Relaxed point defects in Ga7AlP8 (F-43m)

Each is one defect in a periodic cell, named by the atoms that it adds and removes. Nearby atoms may have rearranged, and its site needn't be the most stable one. Unless it was free, the lattice is the bulk crystal's, which may come from another functional.

One Ga vacancy (Al4Ga27P32, charge -1, atomic moments summing to 1.1 μB), relaxed in r2SCAN:
63
Lattice="0 10.912 0 -10.912 0 0 0 0 10.912" pbc="T T T"
Al -0.005 5.449 0.01
Al -5.463 10.903 0.01
P -1.334 1.328 1.339
P -6.829 1.38 1.344
P -9.53 4.081 1.344
P -9.584 9.577 1.339
P -4.079 4.085 1.36
P -6.825 6.83 1.358
P -1.363 6.832 1.365
P -4.079 9.548 1.366
Ga -8.21 0.019 2.693
Ga -2.704 0.026 2.707
Ga -10.89 2.7 2.693
Ga -5.454 2.723 2.714
Ga -8.187 5.456 2.714
Ga -2.713 5.459 2.719
Ga -10.885 8.206 2.707
Ga -5.454 8.198 2.718
P -9.547 1.362 4.107
P -4.091 1.366 4.095
P -6.814 4.096 4.085
P -1.353 4.082 4.083
P -9.545 6.818 4.095
P -4.086 6.826 4.089
P -1.364 9.547 4.081
P -6.827 9.558 4.084
Ga -5.462 0.02 5.466
Ga -8.176 2.734 5.462
Ga -2.709 2.722 5.46
Ga -10.892 5.447 5.466
Al -5.451 5.46 5.457
Ga -8.188 8.201 5.458
Ga -2.714 8.195 5.456
Al -0.006 10.902 5.465
P -6.83 1.364 6.834
P -1.339 1.377 6.833
P -9.547 4.08 6.834
P -4.081 4.094 6.819
P -6.817 6.831 6.82
P -1.354 6.829 6.831
P -9.529 9.571 6.835
P -4.081 9.555 6.829
Ga -2.691 0.017 8.212
Ga -5.457 2.732 8.182
Ga -8.178 5.452 8.182
Ga -2.712 5.456 8.192
Ga -10.892 8.221 8.213
Ga -5.453 8.198 8.192
Ga -8.247 0.088 8.255
Ga -10.826 2.663 8.254
P -1.344 4.083 9.538
P -6.828 9.565 9.536
P -4.101 1.361 9.553
P -6.829 4.081 9.55
P -9.548 6.81 9.552
P -4.091 6.818 9.551
P -1.334 9.577 9.585
P -9.691 1.222 9.691
Ga -8.249 2.66 10.824
Ga -2.691 2.7 10.898
Ga -5.462 5.447 10.896
Ga -8.211 8.221 10.899
Ga -2.703 8.208 10.887

One Ga vacancy (Al4Ga27P32, charge +1), loosely relaxed in r2SCAN:
63
Lattice="0 10.912 0 -10.912 0 0 0 0 10.912" pbc="T T T"
Ga -2.679 2.755 0.023
Al -0.028 5.399 0.035
Ga -5.456 5.456 0.025
Ga -2.719 8.174 0.037
P -6.783 1.336 1.355
P -1.214 1.392 1.384
P -9.544 3.935 1.361
P -4.074 4.063 1.412
P -1.371 6.749 1.434
P -6.846 6.786 1.391
P -9.54 9.487 1.364
P -4.048 9.578 1.398
Ga -5.447 2.697 2.747
P -10.889 2.753 2.704
Ga -5.46 8.196 2.727
Ga -0.01 8.153 2.75
Ga -8.156 10.871 2.673
Ga -2.687 0.06 2.777
Ga -8.228 5.411 2.763
Ga -2.815 5.461 2.832
P -9.578 1.39 3.945
P -3.988 1.488 4.122
P -6.816 4.086 4.092
P -9.656 6.714 4.122
P -1.369 9.54 4.1
P -6.824 9.552 4.106
P -4.138 6.84 4.167
Ga -2.547 3.131 5.338
Ga -5.415 0.065 5.437
Al -0.047 0.051 5.424
Ga -8.221 2.754 5.413
Ga -8.238 8.156 5.444
Ga -0.218 5.353 5.49
Al -5.508 5.463 5.51
Ga -2.755 8.222 5.488
P -1.379 1.467 6.744
P -6.839 1.384 6.785
P -9.613 4.07 6.793
P -4.107 4.14 6.844
P -6.866 6.842 6.839
P -9.575 9.575 6.78
P -4.106 9.592 6.835
P -1.424 6.836 6.852
Ga -8.163 10.893 8.144
Ga -2.707 0.059 8.153
Ga -5.433 2.723 8.168
Ga -0.003 2.693 8.184
Ga -8.219 5.454 8.172
Ga -2.773 5.483 8.226
Ga -10.907 8.188 8.184
Ga -5.465 8.203 8.188
P -9.525 1.329 9.519
P -6.813 4.084 9.535
P -1.362 4.091 9.533
P -1.368 9.554 9.549
P -4.058 1.377 9.574
P -9.575 6.783 9.573
P -4.115 6.843 9.592
P -6.822 9.549 9.554
Ga -8.13 2.662 10.865
Ga -8.171 8.15 10.896
Ga -10.846 10.867 10.888
Al -5.419 10.894 10.905

One Ga vacancy (Al4Ga27P32, atomic moments summing to 0.5 μB), loosely relaxed in r2SCAN:
63
Lattice="0 10.912 0 -10.912 0 0 0 0 10.912" pbc="T T T"
Al -5.464 -0.001 0.004
Al 0 5.445 0.004
P -6.824 1.387 1.342
P -9.524 4.085 1.343
P -1.402 1.402 1.385
P -4.089 4.098 1.364
P -6.813 6.821 1.365
P -1.357 6.823 1.36
P -9.507 9.509 1.385
P -4.087 9.552 1.361
Ga -8.183 0.041 2.704
Ga -2.724 0.006 2.719
Ga -10.872 2.727 2.704
Ga -5.453 2.729 2.718
Ga -8.181 5.456 2.718
Ga -2.718 5.466 2.719
Ga -10.903 8.187 2.718
Ga -5.445 8.191 2.72
P -9.548 1.363 4.096
P -4.092 1.368 4.097
P -6.817 4.093 4.088
P -1.362 4.09 4.081
P -9.541 6.819 4.098
P -4.09 6.819 4.095
P -6.821 9.549 4.081
P -1.352 9.558 4.078
Ga -2.71 8.2 5.442
Ga -5.465 0.026 5.469
Ga -8.178 2.733 5.464
Ga -2.706 2.723 5.461
Ga -10.883 5.445 5.469
Al -5.453 5.456 5.461
Ga -8.186 8.204 5.462
Al -0.001 10.909 5.47
P -6.836 1.36 6.834
P -1.339 1.38 6.836
P -9.551 4.074 6.835
P -4.081 4.09 6.819
P -6.819 6.828 6.819
P -1.363 6.829 6.816
P -4.081 9.548 6.817
P -9.53 9.572 6.835
Ga -2.704 0.035 8.201
Ga -5.465 2.733 8.177
Ga -8.178 5.447 8.178
Ga -2.708 5.454 8.186
Ga -10.876 8.207 8.2
Ga -5.457 8.203 8.186
Ga -8.249 0.082 8.259
Ga -10.828 2.661 8.26
P -4.102 1.372 9.549
P -6.826 4.085 9.548
P -1.341 4.084 9.531
P -9.54 6.81 9.549
P -4.098 6.813 9.535
P -1.39 9.52 9.538
P -6.825 9.571 9.531
P -9.68 1.229 9.698
Ga -8.239 2.671 10.832
Ga -2.715 2.738 10.884
Ga -5.464 5.448 10.897
Ga -8.172 8.196 10.883
Ga -2.725 8.185 10.908
